Relaxed surfaces of Dy3Ni4Si4 (Immm)

Miller indices refer to the conventional cell with roughly a = 13.1 Å, b = 6.5 Å, c = 4.0 Å. A slab's termination, or an adsorbate's site, needn't be the most stable one. Unless it was free, the lattice is the bulk crystal's, which may come from another functional.

A (121) slab with N added as an adsorbate (Dy9NNi12Si12), relaxed in RPBE with the first 17 atoms held:
34
Lattice="7.7563 0 0 -2.7834 9.2471 0 0 0 21.8321" pbc="T T F"
Dy 6.027 0.727 6.77
Ni -0.611 3.692 6.794
Si 3.982 7.181 6.763
Si -0.034 5.86 7.028
Si 1.024 2.092 7.164
Ni 1.734 7.448 7.216
Dy -1.235 8.469 7.204
Dy 2.596 4.686 7.287
Ni 3.412 1.64 7.462
Si 5.038 3.267 7.814
Ni 5.549 5.672 7.786
Si 1.046 8.991 8.961
Si 0.038 0.883 9.15
Ni 0.392 6.648 9.194
Dy -0.414 3.812 9.425
Ni 5.426 1.463 9.486
Dy 3.553 7.629 9.666
Dy 2.548 2.19 9.896
Ni 4.457 4.541 9.856
Ni -1.051 8.603 10.115
Si 2.089 5.131 10.204
Si -1.703 6.245 10.425
Ni 4.337 0.274 11.494
Si 4.847 2.719 11.515
Ni -1.265 4.313 11.875
Dy 7.3 1.305 12.003
Si 1.084 3.822 12.074
Ni 5.333 7.838 12.069
Si 2.166 0.127 12.284
Dy 0.557 6.719 12.32
Ni 2.752 2.29 12.529
Dy 3.797 5.255 12.696
Si 3.12 8.138 12.713
N 2.429 6.776 13.492

A (121) slab with N added as an adsorbate (Dy9NNi12Si12), relaxed in RPBE with the first 17 atoms held:
34
Lattice="7.7563 0 0 -2.7834 9.2471 0 0 0 21.8321" pbc="T T F"
Dy 6.027 0.727 6.77
Ni -0.611 3.692 6.794
Si 3.982 7.181 6.763
Si -0.034 5.86 7.028
Si 1.024 2.092 7.164
Ni 1.734 7.448 7.216
Dy -1.235 8.469 7.204
Dy 2.596 4.686 7.287
Ni 3.412 1.64 7.462
Si 5.038 3.267 7.814
Ni 5.549 5.672 7.786
Si 1.046 8.991 8.961
Si 0.038 0.883 9.15
Ni 0.392 6.648 9.194
Dy -0.414 3.812 9.425
Ni 5.426 1.463 9.486
Dy 3.553 7.629 9.666
Ni 4.412 4.626 9.747
Dy 2.59 2.221 9.886
Ni -1.049 8.628 10.135
Si 2.099 5.129 10.181
Si -1.719 6.305 10.409
Ni 4.39 0.31 11.519
Si 4.939 2.791 11.451
Dy 7.325 1.326 12.044
Si 1.232 3.856 12.146
Ni -1.068 4.204 12.092
Dy 0.572 6.751 12.163
Ni -2.323 7.879 12.232
Si 2.216 0.183 12.288
N -1.602 6.022 12.309
Ni 2.882 2.313 12.515
Dy 3.975 5.313 12.551
Si 3.151 8.102 12.59
